Relaxed structures: CuZn on amorphous SiO2

The learned potential PET-MAD made the oxide and the electrode by melting and quenching. DFT then relaxed the atoms toward forces of 0.1 eV/Å.

A periodic stack of oxide and electrode (Cu45O68Si34Zn45), relaxed in r2SCAN:
192
Lattice="10.5 0 0 0 10.5 0 0 0 27.2448" pbc="T T T"
O 6.028 3.801 0.073
Si 1.056 5.43 0.318
O 1.703 1.16 0.528
Si 0.753 2.491 0.725
O 4.981 7.427 0.833
O 7.742 8.992 0.808
O 1.254 3.987 1.049
O 1.23 9.098 1.04
O 0.616 6.545 1.414
Si 5.937 4.473 1.534
O 7.186 5.571 1.71
O 4.453 5.093 1.759
O 10.185 2.192 1.921
Si 4.312 6.692 2.11
Si 1.333 7.846 2.078
O 2.846 7.337 2.352
Si 7.771 9.355 2.36
O 6.501 10.394 2.487
O 9.24 9.988 2.682
O 6.493 3.632 2.852
Si 7.629 4.832 3.132
O 9.147 4.284 3.185
Si 9.922 2.884 3.367
O 7.532 8.148 3.417
O 5.149 6.878 3.452
O 0.618 8.363 3.459
Si 10.357 9.756 3.849
Si 5.78 0.073 3.901
O 1.036 0.401 4.046
O 4.479 1.012 4.128
O 0.852 3.011 4.16
O 9.027 1.939 4.335
Si 6.484 7.221 4.305
O 7.34 5.797 4.377
O 5.387 9.142 4.561
O 6.92 0.672 4.892
Si 1.242 1.699 5.043
O 9.49 9.944 5.243
Si 4.025 1.018 5.718
Si 9.195 1.009 5.665
O 2.662 1.862 5.762
O 6.118 7.424 5.907
O 0.152 1.521 6.281
Si 5.166 8.823 6.263
O 3.858 9.996 6.265
Si 6.639 0.816 6.49
O 5.264 1.686 6.6
O 8.142 1.293 6.89
O 6.359 9.807 7.032
Cu 5.239 6.822 7.965
Zn 3.508 8.493 8.333
Zn 7.099 5.162 8.441
Zn 0.323 1.225 8.564
Zn 1.289 7.515 9.08
Zn 5.947 9.114 9.068
Zn 9.909 9.204 9.16
Cu 9.157 4.044 9.273
Cu 4.952 4.542 9.339
Zn 1.05 4.86 9.267
Cu 3.268 6.14 9.423
Zn 7.834 7.569 9.437
Cu 1.763 9.863 9.378
Zn 2.576 1.679 9.7
Cu 8.754 1.573 9.883
Cu 6.91 3.191 10.027
Cu 4.117 10.305 10.106
Zn 9.78 6.385 10.251
Cu 5.63 6.772 10.341
Cu 0.453 2.846 10.367
Zn 6.4 0.823 10.541
Cu 4.617 2.498 10.668
Cu 2.81 4.016 10.755
Cu 7.651 5.368 10.787
Zn 8.247 9.638 10.875
Cu 0.153 0.475 11.082
Zn 3.505 7.917 11.117
Cu 1.533 6.341 11.22
Cu 0.27 8.551 11.456
Cu 5.832 9.048 11.516
Zn 8.894 3.456 11.733
Cu 5.353 4.64 11.762
Zn 2.368 10.011 11.823
Cu 7.66 7.409 12.047
Zn 2.009 1.988 12.149
Cu 8.594 1.105 12.234
Cu 4.513 0.789 12.341
Zn 0.801 4.322 12.339
Cu 6.41 2.512 12.376
Zn 3.232 5.513 12.724
Zn 9.975 6.668 12.805
Zn 5.348 6.882 12.813
Cu 1.963 7.823 13.148
Cu 3.854 3.101 13.213
Zn 7.505 5.168 13.155
Zn 6.742 0.089 13.253
Cu 4.152 9.103 13.283
Cu 8.838 9.051 13.29
Cu 10.38 2.155 13.414
Zn 0.503 10.12 13.479
Cu 2.919 0.916 14.233
Cu 7.952 2.759 14.161
Cu 6.5 8.481 14.274
Zn 5.734 4 14.354
Zn 9.756 4.647 14.388
Cu 1.394 5.817 14.397
Cu 8.913 0.588 14.676
Zn 5.428 1.607 14.68
Zn 1.654 3.276 14.651
Cu 8.285 6.89 14.656
Zn 3.727 7.325 14.947
Cu 0.142 7.968 14.865
Cu 3.574 4.893 15.146
Cu 2.25 9.245 15.131
Cu 5.929 6.213 15.241
Cu 0.833 0.861 15.541
Zn 4.634 9.872 15.517
Cu 7.768 4.652 15.795
Cu 9.727 2.737 15.908
Cu 3.526 2.571 16.006
Zn 8.742 8.89 15.993
Zn 6.971 0.071 16.271
Cu 0.643 4.668 16.579
Zn 1.688 6.88 16.634
Zn 7.428 2.43 16.733
Zn 9.602 6.521 16.676
Zn 6.308 8.183 16.666
Zn 5.415 4.061 16.912
Cu 0.662 9.286 16.898
Zn 2.792 0.417 17.008
Zn 9.439 0.613 17.068
Zn 4.282 6.267 17.202
Zn 1.261 2.432 17.298
Cu 3.304 8.509 17.298
Zn 5.179 1.593 17.375
Zn 2.822 4.387 17.534
Zn 7.011 5.982 17.662
Zn 9.056 4.263 17.83
Zn 5.042 9.882 18.253
Cu 5.367 7.589 18.78
O 9.23 3.726 20.003
O 1.133 5.006 20.434
O 1.152 2.25 20.454
Si 0.291 3.619 20.665
O 2.362 7.479 21.511
O 2.345 10.338 21.473
Si 8.607 4.009 21.583
Si 1.433 1.201 21.708
Si 1.802 5.913 21.668
O 8.513 5.613 21.751
O 9.467 8.043 21.801
O 10.441 0.465 21.89
O 7.286 3.275 22.147
O 10.071 3.52 22.172
O 2.946 4.865 22.178
Si 2.238 8.925 22.336
Si 9.925 9.493 22.463
Si 9.516 6.597 22.586
O 0.548 6.081 22.659
O 2.204 2.254 22.784
O 4.73 3.021 23.013
Si 3.186 3.562 23.153
O 0.81 8.983 23.151
O 8.534 9.811 23.195
Si 6.299 2.744 23.37
O 6.65 1.162 23.62
O 3.272 9.087 23.57
O 9.056 6.456 24.127
Si 7.914 0.349 24.243
O 9.123 1.387 24.599
O 2.943 4.294 24.619
O 6.631 3.505 24.744
O 2.367 7.055 24.832
Si 2.81 8.632 25.07
Si 3.095 5.707 25.441
O 7.619 10.011 25.6
O 4.657 6.09 25.676
Si 9.179 6.177 25.721
O 1.753 9.649 25.802
O 6.582 7.722 26.027
O 4.12 8.661 26.002
Si 9.41 1.608 26.175
Si 7.231 3.693 26.234
O 8.075 5.071 26.166
O 0.059 5.544 26.291
O 9.089 7.695 26.308
O 0.079 2.664 26.493
Si 5.082 7.45 26.474
Si 7.8 8.657 26.5
O 8.056 2.354 26.707
O 10.007 0.197 26.817
O 2.528 5.649 26.949
Si 1.071 10.254 27.166

A periodic stack of oxide and electrode (Cu45O68Si34Zn45), relaxed in r2SCAN:
192
Lattice="10.5 0 0 0 10.5 0 0 0 24.7711" pbc="T T T"
Si 6.962 5.221 0.236
O 9.356 2.988 0.426
Si 4.214 6.348 0.377
O 3.354 5.005 0.749
O 5.724 6.04 0.813
O 5.763 10.188 0.819
Si 4.419 0.631 0.869
Si 0.724 7.506 0.903
O 8.348 10.365 0.905
O 1.01 5.917 0.999
O 9.606 7.662 0.959
O 1.294 3.235 1.226
O 3.767 7.646 1.2
O 3.141 10.215 1.224
O 8.149 5.363 1.338
Si 1.952 4.713 1.508
Si 10.306 2.73 1.712
O 4.538 1.781 2.016
Si 8.777 6.704 1.972
Si 3.043 8.82 2.021
O 1.479 8.358 2.079
O 10.172 1.166 2.227
Si 8.681 0.461 2.368
O 7.728 1.734 2.637
O 7.579 7.542 2.651
O 9.819 3.699 2.913
O 2.064 4.73 3.126
O 9.909 6.404 3.081
O 6.027 3.588 3.371
O 3.821 9.132 3.433
Si 4.837 2.415 3.492
O 8.348 9.871 3.547
O 3.819 6.641 3.833
Si 7.134 2.482 3.94
Si 7.702 8.422 4.002
O 3.452 2.8 4.229
Si 4.535 8.035 4.407
O 5.871 1.512 4.452
Si 9.815 3.706 4.532
Si 2.253 3.861 4.49
O 6.136 8.359 4.57
Si 10.048 6.658 4.664
O 8.4 2.914 4.889
O 0.828 3.156 4.905
O 1.12 7.056 4.963
O 8.841 7.736 4.99
Si 2.699 6.579 5.09
O 9.702 5.167 5.255
O 2.66 5.022 5.575
O 3.649 7.776 5.837
Cu 2.558 0.251 7.81
Zn 4.643 1.638 7.75
Cu 4.839 7.479 7.759
Zn 6.819 3.247 7.999
Cu 6.648 9.095 8.004
Cu 0.495 9.262 8.019
Zn 8.772 5.011 8.064
Zn 4.468 4.156 8.227
Cu 0.283 6.819 8.222
Zn 8.769 10.233 8.229
Zn 0.333 1.21 8.276
Zn 2.413 2.637 8.437
Cu 2.564 8.129 8.505
Cu 6.444 5.65 8.636
Zn 1.946 5.055 8.705
Zn 8.361 7.46 8.652
Cu 4.495 9.746 8.837
Zn 6.557 0.772 9.131
Cu 8.645 2.079 9.187
Zn 0.048 3.568 9.154
Zn 3.943 6.15 9.619
Zn 5.987 7.725 9.914
Zn 1.839 10.09 9.977
Cu 3.814 1.272 10.12
Cu 10.132 8.29 10.146
Zn 5.676 2.971 10.268
Cu 7.893 4.193 10.258
Zn 9.849 5.779 10.259
Cu 1.637 6.827 10.308
Cu 7.813 9.316 10.363
Zn 9.813 0.306 10.557
Cu 1.349 1.998 10.633
Cu 3.309 3.818 10.556
Zn 3.684 8.357 10.819
Cu 5.799 5.396 11.018
Cu 5.531 10.001 11.107
Cu 7.934 6.982 11.339
Cu 7.517 1.128 11.377
Zn 9.531 2.686 11.552
Zn 1.145 4.462 11.666
Zn 1.465 8.608 11.951
Cu 3.12 6.043 12.091
Cu 3.213 10.449 12.076
Cu 5.1 1.623 12.219
Cu 9.494 9.071 12.303
Zn 7.011 3.319 12.4
Cu 0.182 6.698 12.384
Cu 5.526 7.684 12.357
Cu 8.972 4.925 12.457
Zn 0.831 0.481 12.619
Zn 2.714 2.32 12.6
Zn 4.587 4.067 12.742
Zn 7.251 9.557 12.892
Zn 6.769 5.728 13.222
Cu 9.042 0.83 13.396
Cu 3.283 8.31 13.49
Zn 0.426 2.789 13.691
Cu 8.833 7.24 13.822
Zn 4.949 10.03 13.801
Cu 6.703 1.338 13.975
Zn 2.486 4.368 14.095
Cu 8.569 3.149 14.208
Zn 4.424 6.238 14.174
Cu 0.524 8.85 14.167
Cu 1.768 6.661 14.302
Zn 10.366 5.179 14.418
Cu 4.253 1.969 14.489
Cu 2.452 10.442 14.451
Zn 6.607 7.824 14.704
Cu 6.056 3.764 14.75
Cu 8.027 5.352 15.199
Zn 8.809 9.319 15.16
Zn 0.231 0.532 15.326
Cu 2.076 2.179 15.494
Cu 4.523 8.326 15.735
Zn 8.291 1.182 15.911
Cu 10.379 7.306 15.894
Zn 2.142 8.482 16.025
Zn 6.431 9.978 16.004
Zn 3.962 0.243 16.25
Zn 10.187 2.873 16.234
Zn 3.997 3.799 16.151
Zn 5.834 5.814 16.228
Cu 5.864 1.875 16.317
Cu 1.5 4.49 16.294
Cu 3.333 6.193 16.331
Cu 8.059 7.279 16.546
Zn 7.668 3.513 16.672
Zn 9.645 5.247 17.041
Zn 1.349 6.457 17.673
O 7.911 10.229 18.926
O 9.806 1.58 19.189
O 2.187 1.885 19.35
O 7.052 7.395 19.37
O 4.826 2.614 19.596
O 7.383 2.434 19.651
Si 8.338 1.12 19.752
Si 7.442 8.915 19.81
O 1.702 5.91 19.854
Si 0.664 1.978 19.968
O 6.233 4.864 20.054
Si 3.451 2.236 20.349
Si 6.144 3.25 20.315
O 0.488 3.525 20.532
Si 6.863 6.268 20.599
Si 1.689 4.553 20.886
O 6.386 9.617 20.889
O 8.587 8.736 21.003
O 0.736 0.866 21.122
O 3.005 3.641 21.06
O 3.491 7.421 21.127
O 8.302 5.837 21.247
Si 1.987 6.893 21.187
O 8.323 0.76 21.372
O 3.76 1.073 21.441
O 1.048 8.139 21.562
O 5.941 7.045 21.703
O 5.978 2.993 21.931
Si 7.715 9.824 21.888
O 1.715 5.588 22.165
Si 4.568 7.683 22.312
Si 0.679 0.663 22.697
Si 3.663 0.235 22.829
O 8.353 3.022 22.768
Si 8.868 5.926 22.771
O 4.395 9.267 22.751
O 9.545 7.341 23.016
Si 0.238 8.38 22.957
O 10.182 9.917 23.042
O 2.095 0.084 23.179
O 0.318 2.12 23.305
Si 6.848 2.788 23.282
O 9.955 4.792 23.259
O 7.388 9.456 23.42
Si 9.687 3.233 23.631
O 4.177 6.749 23.58
O 7.543 5.906 23.679
O 6.85 1.329 23.922
O 4.213 1.121 24.095
O 1.201 8.077 24.232
O 6.468 3.755 24.53
Si 7.086 10.442 24.683

A periodic stack of oxide and electrode (Cu45O68Si34Zn45), relaxed in r2SCAN:
192
Lattice="10.5 0 0 0 10.5 0 0 0 26.8825" pbc="T T T"
O 6.536 7.305 0.086
O 4.939 5.174 0.369
Si 3.161 8.302 0.47
Si 4.787 3.615 0.765
O 8.976 3.759 0.812
O 6.301 3.037 0.868
Si 10.382 4.587 0.951
Si 5.528 6.512 1.064
O 1.193 3.668 1.22
O 6.939 9.697 1.226
O 4.282 7.507 1.322
O 2.457 9.339 1.473
Si 7.75 3.031 1.613
O 8.172 1.491 1.811
O 2.104 1.389 2.012
O 3.811 3.481 2.062
Si 2.26 2.98 2.225
O 10.188 5.572 2.215
Si 7.755 0.029 2.347
O 6.373 6.092 2.379
Si 2.296 10.418 2.647
O 9.087 9.692 2.674
O 7.483 3.763 3.04
O 1.039 9.968 3.539
Si 7.027 5.221 3.586
O 3.556 0.01 3.664
O 6.858 0.208 3.674
O 1.898 3.382 3.744
Si 9.959 6.097 3.722
O 10.334 7.651 3.744
Si 10.144 9.227 3.794
O 8.393 5.908 4.144
O 4.524 7.36 4.326
O 5.856 5.062 4.715
O 0.516 5.389 4.729
O 10.243 1.687 4.892
Si 1.757 4.395 4.992
O 3.184 5.132 5.247
Si 4.58 5.95 5.196
Si 6.528 0.149 5.253
Si 3.657 0.251 5.267
O 9.605 9.634 5.274
O 5.123 0.936 5.524
Si 4.87 8.232 5.7
O 6.26 9.081 5.653
O 2.382 1.094 5.781
Si 9.408 0.625 5.862
Si 0.973 1.855 6.008
O 3.682 9.295 6.002
O 7.806 0.809 6.056
O 1.342 3.415 6.239
O 4.892 6.829 6.584
O 0.006 0.981 7.09
Zn 3.267 1.64 9.051
Cu 0.692 0.943 9.173
Zn 1.589 3.57 9.168
Zn 9.833 5.26 9.175
Cu 6.079 0.942 9.334
Zn 5.029 3.257 9.341
Cu 1.454 6.39 9.34
Zn 4.2 9.903 9.331
Cu 9.719 2.922 9.421
Cu 5.679 5.785 9.413
Zn 3.687 7.408 9.428
Zn 8.066 9.521 9.431
Zn 7.501 4.197 9.552
Cu 7.944 6.726 9.553
Zn 10.068 7.893 9.551
Zn 1.777 8.972 9.583
Cu 3.386 5.055 10.086
Zn 6.034 8.171 10.056
Zn 8.697 1.096 10.655
Cu 2.32 0.371 10.928
Cu 10.421 9.864 11.014
Cu 2.982 2.934 11.222
Cu 1.079 4.774 11.183
Zn 6.7 2.281 11.312
Zn 0.493 1.963 11.351
Cu 5.491 4.351 11.391
Cu 8.303 8.254 11.441
Cu 6.607 10.208 11.36
Zn 9.028 3.942 11.505
Cu 4.729 6.631 11.498
Zn 2.067 7.202 11.57
Cu 4.195 9.042 11.594
Zn 4.538 0.986 11.722
Zn 9.804 6.365 11.658
Cu 7.33 5.947 11.93
Zn 3.192 4.941 12.655
Zn 6.191 8.155 12.86
Cu 10.458 8.297 12.938
Zn 2.22 9.462 12.878
Zn 8.518 10.081 12.955
Cu 9.083 2.135 13.13
Zn 2.48 1.56 13.232
Cu 4.725 2.967 13.213
Zn 0.838 3.557 13.21
Zn 7.114 3.736 13.342
Cu 0.292 0.302 13.439
Cu 6.423 0.991 13.504
Cu 1.108 6.041 13.515
Cu 3.697 7.522 13.528
Cu 5.422 5.576 13.576
Cu 9.325 5.013 13.739
Cu 8.294 7.363 13.827
Zn 4.657 9.76 14.227
Zn 1.538 8.058 14.829
Cu 2.798 3.425 14.886
Cu 7.064 9.519 14.951
Cu 8.758 0.835 15.139
Cu 4.24 1.505 15.06
Cu 0.527 2.041 15.067
Zn 3.275 5.828 15.14
Cu 2.176 0.042 15.22
Zn 7.351 5.455 15.184
Cu 5.691 7.326 15.228
Zn 9.718 9.13 15.204
Zn 8.721 3.232 15.387
Zn 5.188 4.036 15.529
Cu 10.101 6.686 15.461
Zn 0.731 4.564 15.566
Zn 6.541 1.712 15.751
Cu 3.608 8.402 16.005
Cu 7.989 7.599 16.274
Cu 0.022 0.439 16.881
Zn 2.144 1.909 16.929
Zn 4.062 0.007 17.031
Zn 1.796 6.779 17.01
Zn 8.975 5.133 17.104
Cu 10.357 2.926 17.23
Cu 2.991 4.339 17.198
Zn 5.912 8.764 17.161
Cu 8.266 9.807 17.195
Cu 7.018 3.57 17.287
Zn 1.721 9.316 17.252
Cu 6.63 6.019 17.422
Zn 4.314 6.609 17.389
Zn 4.564 2.367 17.488
Cu 10.129 8.144 17.457
Zn 8.442 1.636 17.701
Cu 6.272 0.588 17.897
Zn 0.846 4.866 18.162
Zn 5.073 4.527 18.487
O 10.07 7.662 19.675
O 0.503 2.243 20.33
O 0.007 5.013 20.512
O 1.244 10.014 20.589
Si 0.18 8.767 20.794
Si 9.983 6.507 20.908
Si 1.171 1.043 21.246
Si 10.411 3.508 21.193
O 9.341 9.425 21.418
O 8.875 3.196 21.493
O 8.524 6.366 21.595
O 2.519 1.775 21.828
O 0.516 7.467 21.794
O 6.326 3.012 22.126
O 3.369 7.09 22.253
O 6.168 7.496 22.314
O 7.998 0.828 22.418
Si 7.825 2.413 22.422
O 0.175 0.85 22.529
O 0.783 3.589 22.567
O 3.205 4.45 22.603
Si 9.328 10.457 22.655
Si 2.315 3.092 22.811
Si 7.473 6.653 22.806
Si 4.725 7.6 23.053
O 6.852 5.313 23.43
Si 3.14 5.882 23.384
Si 6.442 3.785 23.593
O 4.566 9.09 23.633
O 7.824 2.969 23.98
O 8.24 7.412 23.998
O 9.377 9.757 24.086
O 4.49 6.409 24.196
O 2.666 2.593 24.307
O 1.908 5.858 24.435
O 5.172 3.48 24.504
O 4.588 0.879 24.841
Si 9.235 8.348 24.854
Si 4.095 2.389 25.035
O 0.164 7.655 25.042
Si 4.798 9.803 25.063
O 6.309 9.541 25.562
Si 1.108 6.526 25.693
O 3.783 9.183 26.148
O 8.637 8.663 26.322
O 0.203 5.428 26.479
O 3.943 2.74 26.588
O 2.115 7.231 26.744
Si 7.096 8.807 26.769

A periodic stack of oxide and electrode (Cu45O68Si34Zn45), relaxed in r2SCAN:
192
Lattice="10.5 0 0 0 10.5 0 0 0 27.7272" pbc="T T T"
O 5.023 1.663 0.11
O 7.971 8.517 0.71
Si 9.364 7.693 0.854
Si 6.493 9.055 1.04
O 2.929 0.428 1.085
O 10.321 8.787 1.513
Si 5.582 1.494 1.615
O 6.359 0.074 1.687
O 9.578 6.345 1.758
O 5.987 7.92 2.047
O 6.199 2.928 2.169
O 0.754 0.478 2.266
O 3.901 4.533 2.441
O 1.716 6.175 2.36
Si 2.334 0.825 2.584
O 4.269 1.762 2.666
Si 10.285 9.817 2.736
Si 0.179 5.79 2.838
Si 4.811 3.32 3.016
O 0.133 4.178 3.011
Si 3.083 5.777 3.156
O 8.821 10.412 3.205
O 1.917 2.27 3.291
O 4.121 6.98 3.421
Si 5.64 7.524 3.548
O 2.893 10.215 3.66
Si 0.574 2.93 3.961
O 0.369 9.072 4.042
O 9.699 2.11 4.243
O 6.622 6.434 4.287
O 10.31 6.406 4.285
O 5.832 8.873 4.434
Si 8.731 0.841 4.565
O 5.015 3.598 4.569
O 2.574 5.375 4.615
O 7.178 1.248 4.949
Si 3.167 10.203 5.265
O 4.297 0.901 5.403
O 1.135 3.353 5.436
Si 0.262 9.487 5.603
O 9.473 10.487 5.756
Si 5.844 1.125 5.943
Si 2.001 4.63 5.912
Si 6.961 6.282 5.899
Si 10.165 6.543 5.89
O 3.898 8.932 6.024
Si 5.536 8.875 6.048
O 1.679 10.236 5.97
Si 4.99 3.87 6.175
O 8.57 6.175 6.194
O 10.466 8.079 6.369
O 6.085 5.03 6.455
O 0.856 5.618 6.578
O 6.291 7.581 6.641
O 3.432 4.184 6.653
O 6.123 10.227 6.741
O 5.653 2.503 6.797
Zn 2.155 3.046 9.199
Zn 9.757 8.558 9.388
Zn 5.617 0.293 9.719
Cu 9.867 0.453 9.693
Zn 5.803 3.066 9.682
Zn 3.563 6.697 9.681
Cu 7.748 9.804 9.675
Cu 7.878 1.78 9.9
Cu 5.886 5.654 9.871
Zn 7.589 7.377 9.863
Cu 1.423 7.743 9.943
Zn 3.094 9.703 9.913
Cu 10.21 2.846 9.961
Zn 8.155 4.601 10.238
Cu 1.539 1.048 10.292
Zn 1.496 5.294 10.269
Cu 5.312 8.271 10.267
Cu 3.844 4.34 10.417
Cu 3.859 1.723 10.544
Cu 9.72 6.456 10.624
Zn 0.573 9.564 11.403
Cu 6.251 1.577 11.735
Cu 2.076 3.082 11.661
Cu 10.264 4.386 11.732
Cu 4.654 6.283 11.83
Cu 3.052 8.226 11.828
Zn 6.921 9.125 11.848
Cu 4.553 10.114 11.845
Zn 8.653 0.358 11.884
Zn 6.142 4.241 11.881
Cu 8.325 2.942 12.017
Cu 7.344 6.411 12.094
Cu 0.077 1.845 12.226
Zn 0.943 7.002 12.225
Cu 9.161 8.261 12.389
Cu 2.185 0.405 12.577
Zn 3.832 4.176 12.931
Cu 4.029 1.775 12.959
Zn 5.411 7.951 13.325
Zn 1.44 4.83 13.407
Cu 9.614 6.034 13.441
Cu 1.449 8.785 13.737
Zn 5.834 0.254 13.787
Zn 3.122 6.774 13.784
Zn 10.3 0.122 13.922
Zn 6.078 2.811 13.877
Cu 8.229 1.574 14.01
Cu 1.806 2.531 14.076
Zn 9.904 3.463 14.074
Zn 7.736 4.629 14.083
Cu 5.522 5.591 14.114
Cu 3.757 9.411 14.169
Cu 7.964 9.602 14.156
Zn 7.599 7.184 14.405
Zn 9.888 8.219 14.862
Zn 2.061 0.343 15.109
Cu 1.054 6.483 15.146
Cu 3.342 4.811 15.27
Zn 3.85 2.211 15.4
Cu 6.018 9.006 15.508
Cu 0.098 1.852 15.789
Cu 4.418 7.18 15.826
Cu 6.386 1.355 15.86
Cu 9.355 5.462 15.902
Cu 8.223 3.064 16.015
Zn 5.567 3.88 16.034
Zn 1.103 4.12 16.044
Zn 8.631 0.368 16.149
Zn 2.33 8.495 16.161
Cu 6.825 5.948 16.348
Zn 4.282 10.316 16.52
Cu 8.12 8.258 16.608
Cu 0.395 9.964 16.709
Cu 2.446 6.239 17.075
Zn 0.078 7.628 17.265
Zn 2.267 1.318 17.388
Cu 3.375 3.579 17.497
Cu 6.583 10.17 17.614
Zn 5.971 7.821 17.689
Zn 4.736 5.628 17.761
Zn 5.122 1.92 17.889
Zn 6.849 4.166 18.105
Cu 0.387 5.447 18.092
Zn 8.511 6.269 18.087
Zn 10.162 1.327 18.188
Zn 7.648 1.757 18.21
Zn 9.266 3.721 18.16
Zn 8.916 9.633 18.354
Zn 1.183 3.202 18.564
Zn 2.595 5.208 19.192
O 9.349 8.967 20.299
O 1.772 8.139 20.796
O 7.341 7.4 21.115
Si 0.339 8.831 21.116
O 4.577 7.924 21.318
O 0.711 10.391 21.281
O 2.993 5.916 21.444
Si 8.501 8.419 21.639
Si 3.007 7.542 21.663
O 5.55 5.492 21.763
Si 5.908 7.087 21.845
O 1.277 2.261 22.196
O 9.989 8.03 22.301
O 3.544 3.604 22.407
Si 4.096 5.11 22.382
Si 0.794 0.78 22.604
O 7.761 9.35 22.76
Si 2.111 3.292 23.121
O 2.732 7.822 23.244
O 6.136 7.48 23.406
O 1.254 4.645 23.454
O 9.948 0.699 23.565
O 1.699 0.02 23.767
O 4.087 5.725 23.889
Si 7.016 8.674 24.065
O 2.409 2.587 24.536
Si 3.275 6.982 24.544
Si 0.389 0.052 24.781
O 10.128 6.312 24.787
Si 0.891 5.298 24.918
O 6.007 9.631 24.9
O 8.133 8.036 25.045
O 10.499 9.085 25.31
O 2.094 6.283 25.401
Si 9.646 7.697 25.516
O 4.088 7.95 25.535
O 0.562 1.218 25.908
Si 1.522 2.553 25.892
O 0.743 4.002 25.932
Si 4.858 9.291 26.024
O 3.779 10.489 26.279
O 2.592 2.329 27.07
O 9.758 7.315 27.073
O 5.606 9.015 27.424
Si 3.543 1.08 27.473
